Relaxed structures from a DFT study of these cases:
- the reaction EtI → C2H4I* + H* (by C-H scission; EtI = iodoethane) on bare Cu(111)
- the reaction EtI → I* + C2H5* (EtI = iodoethane) on bare Cu(111)
- iodoethane adsorbed on bare Cu(111)

They can include metastable forms and reference structures, such as a clean host or a free molecule. Learned potentials proposed many of the starting structures, and made any amorphous part.

A slab (C2Cu64H5I), relaxed in r2SCAN+rVV10 with the first 32 atoms held:
72
Lattice="10.07 0 0 -5.035 8.7209 0 0 0 25" pbc="T T F"
Cu 0 1.454 6
Cu 2.518 1.454 6
Cu 5.035 1.454 6
Cu 7.552 1.454 6
Cu -1.259 3.634 6
Cu 1.259 3.634 6
Cu 3.776 3.634 6
Cu 6.294 3.634 6
Cu -2.518 5.814 6
Cu 0 5.814 6
Cu 2.518 5.814 6
Cu 5.035 5.814 6
Cu -3.776 7.994 6
Cu -1.259 7.994 6
Cu 1.259 7.994 6
Cu 3.776 7.994 6
Cu 1.259 0.727 8.056
Cu 3.776 0.727 8.056
Cu 6.294 0.727 8.056
Cu 8.811 0.727 8.056
Cu 0 2.907 8.056
Cu 2.518 2.907 8.056
Cu 5.035 2.907 8.056
Cu 7.552 2.907 8.056
Cu -1.259 5.087 8.056
Cu 1.259 5.087 8.056
Cu 3.776 5.087 8.056
Cu 6.294 5.087 8.056
Cu -2.518 7.267 8.056
Cu 0 7.267 8.056
Cu 2.518 7.267 8.056
Cu 5.035 7.267 8.056
Cu 5.021 -0.001 10.114
Cu 7.549 0.008 10.089
Cu 10.061 0.008 10.094
Cu 1.25 2.186 10.095
Cu 3.768 2.185 10.102
Cu 6.288 2.184 10.098
Cu 8.806 2.183 10.095
Cu -0.009 4.376 10.117
Cu 2.51 4.364 10.102
Cu 5.026 4.364 10.1
Cu 7.546 4.359 10.092
Cu -1.262 6.549 10.111
Cu 1.243 6.543 10.113
Cu 3.768 6.547 10.097
Cu 6.282 6.548 10.092
Cu -2.515 8.719 10.12
Cu -0.009 1.459 12.135
Cu 2.502 1.47 12.137
Cu 5.031 1.475 12.132
Cu 7.547 1.462 12.138
Cu -1.275 3.629 12.131
Cu 1.252 3.634 12.14
Cu 3.766 3.641 12.142
Cu 6.281 3.636 12.144
Cu -2.56 5.798 12.096
Cu 2.52 5.818 12.137
Cu 5.018 5.817 12.138
Cu -3.8 7.999 12.126
Cu 1.283 8.016 12.116
Cu 3.772 8.002 12.137
Cu -0.004 5.804 12.182
Cu -1.28 8.014 12.188
I -0.521 7.091 14.628
H -3.667 7.856 14.679
H -2.686 5.54 14.823
C -2.406 6.327 15.525
C -3.426 7.419 15.653
H 5.718 6.99 16.05
H -3.099 8.215 16.322
H -2.07 5.904 16.469

A slab (C2Cu64H5I), relaxed in r2SCAN+rVV10 with the first 32 atoms held:
72
Lattice="10.07 0 0 -5.035 8.7209 0 0 0 25" pbc="T T F"
Cu 0 1.454 6
Cu 2.518 1.454 6
Cu 5.035 1.454 6
Cu 7.552 1.454 6
Cu -1.259 3.634 6
Cu 1.259 3.634 6
Cu 3.776 3.634 6
Cu 6.294 3.634 6
Cu -2.518 5.814 6
Cu 0 5.814 6
Cu 2.518 5.814 6
Cu 5.035 5.814 6
Cu -3.776 7.994 6
Cu -1.259 7.994 6
Cu 1.259 7.994 6
Cu 3.776 7.994 6
Cu 1.259 0.727 8.056
Cu 3.776 0.727 8.056
Cu 6.294 0.727 8.056
Cu 8.811 0.727 8.056
Cu 0 2.907 8.056
Cu 2.518 2.907 8.056
Cu 5.035 2.907 8.056
Cu 7.552 2.907 8.056
Cu -1.259 5.087 8.056
Cu 1.259 5.087 8.056
Cu 3.776 5.087 8.056
Cu 6.294 5.087 8.056
Cu -2.518 7.267 8.056
Cu 0 7.267 8.056
Cu 2.518 7.267 8.056
Cu 5.035 7.267 8.056
Cu 2.509 0.006 10.1
Cu 5.029 0.003 10.097
Cu 10.061 0.003 10.097
Cu 1.252 2.185 10.101
Cu 3.768 2.185 10.101
Cu 6.288 2.193 10.112
Cu 8.801 2.192 10.113
Cu -0.019 4.358 10.119
Cu 2.51 4.366 10.095
Cu 5.036 4.361 10.118
Cu 7.545 4.36 10.111
Cu -1.262 6.547 10.091
Cu 1.254 6.545 10.094
Cu 3.765 6.544 10.094
Cu 6.281 6.547 10.092
Cu 2.51 8.72 10.089
Cu 0.002 1.446 12.131
Cu 7.54 1.42 12.116
Cu 2.509 1.458 12.141
Cu 5.018 1.451 12.134
Cu 1.26 3.639 12.137
Cu 3.758 3.64 12.139
Cu -0.003 5.831 12.127
Cu 2.508 5.82 12.136
Cu 5.019 5.832 12.132
Cu -2.529 5.859 12.096
Cu -3.787 8.004 12.141
Cu -1.266 8.006 12.139
Cu 1.247 7.994 12.139
Cu 3.767 7.994 12.137
Cu -1.251 3.641 12.187
Cu 6.266 3.644 12.18
I 7.605 3.44 14.617
H -0.127 5.664 14.772
H -2.613 6.101 14.806
C -2.132 5.441 15.531
C -0.668 5.705 15.723
H -0.543 6.717 16.122
H -0.21 5.001 16.417
H -2.711 5.387 16.451

A slab (C2Cu64H5I), relaxed in r2SCAN+rVV10 with the first 32 atoms held:
72
Lattice="10.07 0 0 -5.035 8.7209 0 0 0 25" pbc="T T F"
Cu 0 1.454 6
Cu 2.518 1.454 6
Cu 5.035 1.454 6
Cu 7.552 1.454 6
Cu -1.259 3.634 6
Cu 1.259 3.634 6
Cu 3.776 3.634 6
Cu 6.294 3.634 6
Cu -2.518 5.814 6
Cu 0 5.814 6
Cu 2.518 5.814 6
Cu 5.035 5.814 6
Cu -3.776 7.994 6
Cu -1.259 7.994 6
Cu 1.259 7.994 6
Cu 3.776 7.994 6
Cu 1.259 0.727 8.056
Cu 3.776 0.727 8.056
Cu 6.294 0.727 8.056
Cu 8.811 0.727 8.056
Cu 0 2.907 8.056
Cu 2.518 2.907 8.056
Cu 5.035 2.907 8.056
Cu 7.552 2.907 8.056
Cu -1.259 5.087 8.056
Cu 1.259 5.087 8.056
Cu 3.776 5.087 8.056
Cu 6.294 5.087 8.056
Cu -2.518 7.267 8.056
Cu 0 7.267 8.056
Cu 2.518 7.267 8.056
Cu 5.035 7.267 8.056
Cu 2.508 0.004 10.097
Cu 5.026 0.004 10.1
Cu 7.548 0.006 10.094
Cu 10.062 0.004 10.097
Cu 1.25 2.183 10.095
Cu 3.768 2.184 10.1
Cu 6.287 2.184 10.1
Cu 8.804 2.18 10.091
Cu -0.006 4.376 10.115
Cu 2.509 4.367 10.103
Cu 5.027 4.366 10.1
Cu 7.543 4.366 10.094
Cu -1.257 6.541 10.119
Cu 1.244 6.541 10.118
Cu 3.769 6.547 10.098
Cu 6.284 6.547 10.096
Cu -0.011 1.457 12.137
Cu 2.507 1.459 12.142
Cu 5.026 1.465 12.141
Cu 7.544 1.46 12.143
Cu -1.281 3.622 12.11
Cu 1.258 3.619 12.124
Cu 3.772 3.637 12.138
Cu 6.281 3.637 12.137
Cu -2.546 5.815 12.124
Cu 2.53 5.821 12.132
Cu 5.026 5.821 12.141
Cu -3.788 8.001 12.134
Cu -1.276 8.018 12.13
Cu 1.259 8.023 12.124
Cu 3.769 8.004 12.14
Cu -0.014 5.817 12.205
H -0.717 3.454 14.804
H -2.744 4.962 14.792
I 0.352 5.886 14.829
C -0.875 4.215 15.57
C -2.313 4.616 15.736
H 7.185 3.737 16.049
H -0.379 3.933 16.496
H -2.439 5.396 16.487

A slab (C2Cu64H5I), relaxed in r2SCAN+rVV10 with the first 32 atoms held:
72
Lattice="10.07 0 0 -5.035 8.7209 0 0 0 25" pbc="T T F"
Cu 0 1.454 6
Cu 2.518 1.454 6
Cu 5.035 1.454 6
Cu 7.552 1.454 6
Cu -1.259 3.634 6
Cu 1.259 3.634 6
Cu 3.776 3.634 6
Cu 6.294 3.634 6
Cu -2.518 5.814 6
Cu 0 5.814 6
Cu 2.518 5.814 6
Cu 5.035 5.814 6
Cu -3.776 7.994 6
Cu -1.259 7.994 6
Cu 1.259 7.994 6
Cu 3.776 7.994 6
Cu 1.259 0.727 8.056
Cu 3.776 0.727 8.056
Cu 6.294 0.727 8.056
Cu 8.811 0.727 8.056
Cu 0 2.907 8.056
Cu 2.518 2.907 8.056
Cu 5.035 2.907 8.056
Cu 7.552 2.907 8.056
Cu -1.259 5.087 8.056
Cu 1.259 5.087 8.056
Cu 3.776 5.087 8.056
Cu 6.294 5.087 8.056
Cu -2.518 7.267 8.056
Cu 0 7.267 8.056
Cu 2.518 7.267 8.056
Cu 5.035 7.267 8.056
Cu 2.508 0.003 10.1
Cu 5.027 0.004 10.096
Cu 7.549 0.007 10.091
Cu 10.06 0.006 10.094
Cu 1.25 2.183 10.098
Cu 3.769 2.186 10.1
Cu 6.286 2.185 10.101
Cu 8.804 2.182 10.094
Cu -0.009 4.373 10.118
Cu 2.51 4.365 10.1
Cu 5.027 4.364 10.101
Cu 7.546 4.367 10.104
Cu -1.263 6.541 10.112
Cu 1.24 6.539 10.116
Cu 3.77 6.547 10.094
Cu 6.288 6.547 10.102
Cu -0.01 1.456 12.136
Cu 2.509 1.46 12.143
Cu 5.028 1.463 12.142
Cu 7.543 1.457 12.143
Cu -1.28 3.617 12.125
Cu 1.264 3.624 12.131
Cu 3.771 3.638 12.14
Cu 6.281 3.636 12.146
Cu -2.553 5.814 12.136
Cu 2.524 5.819 12.128
Cu 5.02 5.821 12.14
Cu -3.792 8.005 12.132
Cu -1.271 8.026 12.124
Cu 1.262 8.018 12.113
Cu 3.769 8.002 12.135
Cu 0.004 5.819 12.194
I -0.744 5.881 14.743
H 2.404 6.554 14.828
H 0.512 8.225 14.847
C 0.586 7.429 15.589
C 1.979 6.899 15.775
H 2.616 7.712 16.14
H 2.014 6.082 16.496
H 0.083 7.713 16.511

A slab (C2Cu64H5I), relaxed in r2SCAN+rVV10 with the first 32 atoms held:
72
Lattice="10.07 0 0 -5.035 8.7209 0 0 0 25" pbc="T T F"
Cu 0 1.454 6
Cu 2.518 1.454 6
Cu 5.035 1.454 6
Cu 7.552 1.454 6
Cu -1.259 3.634 6
Cu 1.259 3.634 6
Cu 3.776 3.634 6
Cu 6.294 3.634 6
Cu -2.518 5.814 6
Cu 0 5.814 6
Cu 2.518 5.814 6
Cu 5.035 5.814 6
Cu -3.776 7.994 6
Cu -1.259 7.994 6
Cu 1.259 7.994 6
Cu 3.776 7.994 6
Cu 1.259 0.727 8.056
Cu 3.776 0.727 8.056
Cu 6.294 0.727 8.056
Cu 8.811 0.727 8.056
Cu 0 2.907 8.056
Cu 2.518 2.907 8.056
Cu 5.035 2.907 8.056
Cu 7.552 2.907 8.056
Cu -1.259 5.087 8.056
Cu 1.259 5.087 8.056
Cu 3.776 5.087 8.056
Cu 6.294 5.087 8.056
Cu -2.518 7.267 8.056
Cu 0 7.267 8.056
Cu 2.518 7.267 8.056
Cu 5.035 7.267 8.056
Cu 2.511 0.004 10.101
Cu 5.029 0.005 10.099
Cu 7.544 0.005 10.097
Cu 10.059 0.006 10.094
Cu 1.25 2.185 10.1
Cu 3.768 2.185 10.1
Cu 6.287 2.183 10.097
Cu 8.802 2.184 10.098
Cu -2.525 4.374 10.118
Cu -0.009 4.365 10.1
Cu 2.509 4.365 10.1
Cu 5.027 4.364 10.095
Cu -3.774 6.54 10.117
Cu -1.274 6.54 10.119
Cu 1.253 6.548 10.094
Cu 3.764 6.548 10.091
Cu -0.011 1.458 12.143
Cu 2.507 1.464 12.139
Cu 5.025 1.46 12.143
Cu 7.542 1.457 12.135
Cu -1.255 3.624 12.129
Cu 1.254 3.638 12.142
Cu 3.762 3.638 12.139
Cu 6.268 3.625 12.124
Cu 0.015 5.817 12.124
Cu 2.508 5.821 12.141
Cu 5.003 5.818 12.111
Cu -3.798 8.018 12.122
Cu -1.26 8.018 12.13
Cu 1.252 8.001 12.137
Cu 3.764 8.001 12.135
Cu -2.532 5.822 12.206
H 5.152 5.174 14.928
I -2.337 5.8 14.85
H 5.339 6.944 14.993
C 5.631 6.001 15.452
C 5.473 5.962 16.947
H 4.41 6.069 17.182
H 5.816 5.017 17.367
H 6.008 6.778 17.433

A slab (C2Cu64H5I), relaxed in r2SCAN+rVV10 with the first 32 atoms held:
72
Lattice="10.07 0 0 -5.035 8.7209 0 0 0 25" pbc="T T F"
Cu 0 1.454 6
Cu 2.518 1.454 6
Cu 5.035 1.454 6
Cu 7.552 1.454 6
Cu -1.259 3.634 6
Cu 1.259 3.634 6
Cu 3.776 3.634 6
Cu 6.294 3.634 6
Cu -2.518 5.814 6
Cu 0 5.814 6
Cu 2.518 5.814 6
Cu 5.035 5.814 6
Cu -3.776 7.994 6
Cu -1.259 7.994 6
Cu 1.259 7.994 6
Cu 3.776 7.994 6
Cu 1.259 0.727 8.056
Cu 3.776 0.727 8.056
Cu 6.294 0.727 8.056
Cu 8.811 0.727 8.056
Cu 0 2.907 8.056
Cu 2.518 2.907 8.056
Cu 5.035 2.907 8.056
Cu 7.552 2.907 8.056
Cu -1.259 5.087 8.056
Cu 1.259 5.087 8.056
Cu 3.776 5.087 8.056
Cu 6.294 5.087 8.056
Cu -2.518 7.267 8.056
Cu 0 7.267 8.056
Cu 2.518 7.267 8.056
Cu 5.035 7.267 8.056
Cu 0 0 10.109
Cu 2.508 0.006 10.116
Cu 5.029 0.007 10.096
Cu 7.543 0.007 10.096
Cu 1.259 2.179 10.109
Cu 3.76 2.178 10.118
Cu 6.286 2.188 10.095
Cu 8.798 2.188 10.087
Cu -0.011 4.365 10.095
Cu 2.512 4.367 10.098
Cu 5.028 4.366 10.097
Cu 7.542 4.365 10.095
Cu -1.268 6.541 10.093
Cu 1.251 6.545 10.101
Cu 3.768 6.544 10.1
Cu -3.783 6.556 10.118
Cu -0.041 1.475 12.1
Cu 5.043 1.459 12.13
Cu 7.541 1.461 12.139
Cu -1.272 3.641 12.136
Cu 6.285 3.64 12.136
Cu 1.245 3.652 12.123
Cu 3.77 3.65 12.136
Cu -2.52 5.81 12.135
Cu -0.006 5.814 12.141
Cu 2.507 5.821 12.139
Cu 5.02 5.814 12.141
Cu -1.235 7.976 12.114
Cu 1.256 7.997 12.139
Cu 3.753 7.998 12.131
Cu 2.514 1.475 12.185
Cu -3.799 7.988 12.182
I 2.067 0.363 14.628
H 1.301 3.482 14.725
H -0.324 1.54 14.805
C 0.491 1.65 15.523
C 0.978 3.059 15.682
H 0.153 3.679 16.047
H 1.805 3.131 16.39
H 0.259 1.139 16.454

A slab (C2Cu64H5I), relaxed in r2SCAN+rVV10 with the first 32 atoms held:
72
Lattice="10.07 0 0 -5.035 8.7209 0 0 0 25" pbc="T T F"
Cu 0 1.454 6
Cu 2.518 1.454 6
Cu 5.035 1.454 6
Cu 7.552 1.454 6
Cu -1.259 3.634 6
Cu 1.259 3.634 6
Cu 3.776 3.634 6
Cu 6.294 3.634 6
Cu -2.518 5.814 6
Cu 0 5.814 6
Cu 2.518 5.814 6
Cu 5.035 5.814 6
Cu -3.776 7.994 6
Cu -1.259 7.994 6
Cu 1.259 7.994 6
Cu 3.776 7.994 6
Cu 1.259 0.727 8.056
Cu 3.776 0.727 8.056
Cu 6.294 0.727 8.056
Cu 8.811 0.727 8.056
Cu 0 2.907 8.056
Cu 2.518 2.907 8.056
Cu 5.035 2.907 8.056
Cu 7.552 2.907 8.056
Cu -1.259 5.087 8.056
Cu 1.259 5.087 8.056
Cu 3.776 5.087 8.056
Cu 6.294 5.087 8.056
Cu -2.518 7.267 8.056
Cu 0 7.267 8.056
Cu 2.518 7.267 8.056
Cu 5.035 7.267 8.056
Cu -0.002 0.009 10.09
Cu 2.512 0.006 10.084
Cu 5.03 0.004 10.092
Cu 7.544 0.004 10.09
Cu 1.253 2.188 10.089
Cu 3.791 2.181 10.137
Cu 6.285 2.189 10.125
Cu 8.786 2.17 10.126
Cu -0.002 4.363 10.082
Cu 2.521 4.355 10.103
Cu 5.026 4.364 10.109
Cu 7.54 4.359 10.106
Cu -1.263 6.54 10.086
Cu 3.777 6.534 10.101
Cu 6.281 6.536 10.111
Cu 1.253 6.574 10.123
Cu 2.494 1.448 12.124
Cu 0.001 1.46 12.129
Cu -1.25 3.637 12.124
Cu 1.238 3.637 12.125
Cu 6.316 3.651 12.146
Cu -2.499 5.828 12.125
Cu -0.008 5.817 12.119
Cu 2.491 5.827 12.104
Cu -3.778 8.015 12.129
Cu -1.295 7.979 12.1
Cu 3.797 8 12.089
Cu 5.016 1.409 12.18
Cu 7.557 1.434 12.196
Cu 3.738 3.621 12.174
Cu 5.028 5.859 12.165
Cu 1.257 8.031 12.212
C 6.331 0.656 13.932
H 5.417 1.212 14.209
H 7.142 1.367 14.187
I 5.037 4.408 14.379
H 0.614 7.448 14.735
H 2.366 7.64 14.735
C 1.421 8.171 14.877
H 1.382 8.509 15.919

A slab (C2Cu64H5I), relaxed in r2SCAN+rVV10 with the first 32 atoms held:
72
Lattice="10.07 0 0 -5.035 8.7209 0 0 0 25" pbc="T T F"
Cu 0 1.454 6
Cu 2.518 1.454 6
Cu 5.035 1.454 6
Cu 7.552 1.454 6
Cu -1.259 3.634 6
Cu 1.259 3.634 6
Cu 3.776 3.634 6
Cu 6.294 3.634 6
Cu -2.518 5.814 6
Cu 0 5.814 6
Cu 2.518 5.814 6
Cu 5.035 5.814 6
Cu -3.776 7.994 6
Cu -1.259 7.994 6
Cu 1.259 7.994 6
Cu 3.776 7.994 6
Cu 1.259 0.727 8.056
Cu 3.776 0.727 8.056
Cu 6.294 0.727 8.056
Cu 8.811 0.727 8.056
Cu 0 2.907 8.056
Cu 2.518 2.907 8.056
Cu 5.035 2.907 8.056
Cu 7.552 2.907 8.056
Cu -1.259 5.087 8.056
Cu 1.259 5.087 8.056
Cu 3.776 5.087 8.056
Cu 6.294 5.087 8.056
Cu -2.518 7.267 8.056
Cu 0 7.267 8.056
Cu 2.518 7.267 8.056
Cu 5.035 7.267 8.056
Cu 5.032 0.029 10.109
Cu 1.252 2.183 10.091
Cu 3.769 2.185 10.083
Cu 6.289 2.177 10.086
Cu 8.804 2.182 10.092
Cu -0.004 4.366 10.089
Cu 2.53 4.353 10.112
Cu 5.029 4.378 10.108
Cu 7.526 4.354 10.115
Cu -1.265 6.545 10.09
Cu 1.253 6.545 10.087
Cu 6.286 6.544 10.104
Cu 3.776 6.566 10.144
Cu -2.534 8.715 10.11
Cu 2.521 8.717 10.105
Cu 5.017 8.707 10.142
Cu 0 1.493 12.113
Cu 2.499 1.462 12.116
Cu 7.547 1.474 12.118
Cu -1.261 3.641 12.131
Cu 1.25 3.639 12.131
Cu -2.491 5.8 12.113
Cu -0.008 5.814 12.132
Cu 2.482 5.796 12.108
Cu -1.249 8.001 12.123
Cu 1.219 7.998 12.111
Cu 5.022 1.463 12.182
Cu 3.763 3.631 12.182
Cu 6.293 3.621 12.18
Cu 5.034 5.809 12.157
Cu -3.746 8.01 12.166
Cu 3.698 8.041 12.275
H 5.025 2.914 13.123
C 3.668 8.163 14.241
I 5.596 6.967 14.57
H 9.046 0.391 14.661
H 2.348 6.523 14.785
H 1.684 8.144 14.948
C 2.591 7.543 15.094
H 2.825 7.546 16.164
